Relaxed structures: P63/m Si3N4(0001) on P-3m1 MgCl2(0001)

1 cell of Si3N4(0001) on 4 of MgCl2(0001), with [2-1-10] along [11-20]; the film is strained by −4.8% and −4.8% in the plane and +2.8% along its normal. The learned potential PET-MAD placed the film on the substrate, for up to three pairs of terminations. DFT then relaxed up to 6 Å on each side of the interface, with the rest of the substrate held and the rest of the film rigid, and the same atoms of each slab alone.

The interface (32 Cl, 16 Mg, 52 N and 39 Si atoms), relaxed in r2SCAN+rVV10:
139
Lattice="7.2295 0 0 -3.6148 6.261 0 0 0 56" pbc="T T F"
Cl 1.804 1.04 7.304
Cl 5.419 1.04 7.304
Cl -0.004 4.17 7.304
Cl 3.611 4.17 7.304
Mg 1.801 3.126 8.682
Mg 5.416 3.126 8.682
Mg -0.007 6.256 8.682
Mg 3.608 6.256 8.682
Cl -0.005 2.082 10.047
Cl 3.61 2.082 10.047
Cl -1.812 5.213 10.047
Cl 1.802 5.213 10.047
Cl 1.807 1.044 13.14
Cl 5.422 1.044 13.14
Cl 0 4.174 13.14
Cl 3.615 4.174 13.14
Mg 0 0 14.506
Mg 3.615 0 14.506
Mg -1.807 3.13 14.506
Mg 1.807 3.13 14.506
Cl 0 2.087 15.872
Cl 3.615 2.087 15.872
Cl -1.807 5.218 15.872
Cl 1.807 5.218 15.872
Cl 1.807 1.044 18.985
Cl 5.422 1.044 18.985
Cl 0 4.174 18.985
Cl 3.615 4.174 18.985
Mg 0 0 20.351
Mg 3.615 0 20.351
Mg -1.807 3.13 20.351
Mg 1.807 3.13 20.351
Cl 0 2.087 21.717
Cl 3.615 2.087 21.717
Cl -1.807 5.218 21.717
Cl 1.807 5.218 21.717
Cl 5.405 1.021 24.74
Cl 3.589 4.143 24.739
Cl -0.026 4.154 24.74
Cl 1.785 1.02 24.764
Mg 1.794 3.124 26.12
Mg 5.398 3.106 26.097
Mg -0.012 6.219 26.119
Mg 3.571 6.235 26.118
Cl 3.614 2.033 27.476
Cl -0.013 2.099 27.473
Cl -1.869 5.184 27.47
Cl 1.784 5.193 27.493
N 1.77 1.012 30.137
N 6.16 1.12 30.413
N 3.283 3.418 30.414
N -0.519 4.758 30.414
Si 0.338 1.846 30.643
Si 3.207 1.836 30.645
Si -1.851 5.616 30.647
Si 5.554 0.596 31.895
Si 3.131 4.204 31.897
Si 0.238 4.497 31.896
N 1.769 5.186 31.938
N 3.928 1.127 31.991
N 0.591 2.824 31.99
N -2.825 5.346 31.992
N 6.262 1.095 33.432
N 3.208 3.34 33.433
N -0.548 4.862 33.432
N 1.769 1.012 33.545
Si 3.308 1.66 33.503
Si 0.438 2.021 33.502
Si -2.053 5.615 33.505
Si 5.623 0.583 34.947
Si 3.087 4.149 34.949
Si 0.215 4.564 34.947
N 1.771 5.186 34.943
N 4.067 1.229 34.969
N 0.433 2.894 34.968
N -2.805 5.172 34.971
Si 0.459 2.052 36.45
N 1.768 1.012 36.452
N 6.336 1.046 36.45
Si 3.324 1.627 36.451
N 3.132 3.301 36.453
N -0.541 4.951 36.451
Si -2.088 5.617 36.453
Si 5.628 0.579 37.942
N 4.08 1.245 37.944
N 0.411 2.897 37.943
Si 3.082 4.147 37.946
Si 0.216 4.571 37.943
N -2.794 5.151 37.945
N 1.771 5.186 37.944
N 1.768 1.012 39.437
N 6.336 1.046 39.435
Si 3.324 1.627 39.436
Si 0.459 2.052 39.435
N 3.132 3.301 39.438
N -0.541 4.951 39.435
Si -2.088 5.617 39.438
Si 5.628 0.579 40.927
N 4.08 1.245 40.928
N 0.411 2.897 40.927
Si 3.082 4.147 40.93
Si 0.216 4.571 40.928
N -2.794 5.151 40.93
N 1.771 5.186 40.929
N 1.768 1.012 42.422
N 6.336 1.046 42.42
Si 3.324 1.627 42.42
Si 0.459 2.052 42.419
N 3.132 3.301 42.423
N -0.541 4.951 42.42
Si -2.088 5.617 42.423
Si 5.623 0.583 43.92
N 4.069 1.228 43.898
N 0.429 2.896 43.898
Si 3.088 4.149 43.923
Si 0.216 4.566 43.922
N -2.804 5.17 43.9
N 1.772 5.186 43.93
N 1.768 1.013 45.312
N 6.253 1.109 45.435
Si 3.31 1.661 45.361
Si 0.435 2.023 45.36
N 3.226 3.341 45.438
N -0.553 4.85 45.438
Si -2.053 5.614 45.363
N 3.912 1.105 46.874
N 0.615 2.823 46.873
N 1.772 5.186 46.907
N -2.837 5.37 46.875
Si 5.55 0.594 46.972
Si 3.133 4.206 46.974
Si 0.243 4.497 46.973
Si 0.329 1.829 48.201
Si 3.198 1.849 48.203
Si -1.833 5.621 48.202
N 6.147 1.122 48.455
N 3.285 3.425 48.455
N -0.511 4.758 48.453
N 1.768 1.014 48.739

The strained slab of P63/m Si3N4(0001) alone (52 N and 39 Si atoms), relaxed in r2SCAN+rVV10:
91
Lattice="7.2295 0 0 -3.6148 6.261 0 0 0 32" pbc="T T F"
N 1.768 1.01 6.68
N 6.16 1.125 6.977
N 3.287 3.411 6.977
N -0.527 4.756 6.977
Si 0.34 1.838 7.219
Si 3.199 1.833 7.219
Si -1.849 5.621 7.22
Si 5.552 0.594 8.456
Si 3.131 4.202 8.457
Si 0.238 4.495 8.456
N 1.769 5.184 8.5
N 3.921 1.116 8.557
N 0.6 2.822 8.557
N -2.83 5.353 8.558
N 6.259 1.097 9.994
N 3.213 3.339 9.995
N -0.551 4.857 9.994
N 1.768 1.01 10.112
Si 3.308 1.658 10.07
Si 0.437 2.019 10.069
Si -2.054 5.613 10.071
Si 5.622 0.582 11.511
N 4.066 1.225 11.534
N 0.433 2.893 11.533
Si 3.087 4.147 11.512
Si 0.214 4.563 11.51
N -2.806 5.171 11.536
N 1.77 5.184 11.504
N 1.768 1.009 13.016
N 6.336 1.044 13.014
Si 3.323 1.625 13.015
Si 0.459 2.05 13.014
N 3.132 3.299 13.017
N -0.541 4.949 13.015
Si -2.088 5.615 13.017
Si 5.628 0.577 14.506
N 4.079 1.243 14.508
N 0.411 2.895 14.507
Si 3.082 4.144 14.509
Si 0.215 4.569 14.507
N -2.795 5.149 14.509
N 1.771 5.183 14.508
N 1.768 1.009 16.001
N 6.336 1.044 15.999
Si 3.323 1.625 16
Si 0.459 2.05 15.999
N 3.132 3.299 16.002
N -0.541 4.949 15.999
Si -2.088 5.615 16.002
Si 5.628 0.577 17.491
N 4.079 1.243 17.492
N 0.411 2.895 17.491
Si 3.082 4.144 17.494
Si 0.215 4.569 17.492
N -2.795 5.149 17.494
N 1.771 5.183 17.493
N 1.768 1.009 18.986
N 6.336 1.044 18.984
Si 3.323 1.625 18.984
Si 0.459 2.05 18.983
N 3.132 3.299 18.987
N -0.541 4.949 18.984
Si -2.088 5.615 18.987
Si 5.623 0.581 20.484
N 4.068 1.226 20.462
N 0.429 2.894 20.462
Si 3.087 4.147 20.487
Si 0.215 4.564 20.486
N -2.805 5.168 20.464
N 1.771 5.184 20.494
N 1.768 1.01 21.877
Si 3.31 1.659 21.925
Si 0.435 2.021 21.924
Si -2.053 5.611 21.927
N 6.252 1.106 22
N 3.226 3.339 22.002
N -0.554 4.848 22.002
N 3.911 1.102 23.438
N 0.614 2.821 23.437
N -2.837 5.368 23.439
Si 5.55 0.592 23.536
Si 3.133 4.204 23.538
Si 0.243 4.495 23.537
N 1.771 5.184 23.471
Si 0.329 1.827 24.765
Si 3.198 1.847 24.767
Si -1.833 5.619 24.766
N 6.147 1.119 25.019
N 3.285 3.423 25.019
N -0.511 4.755 25.017
N 1.767 1.012 25.303
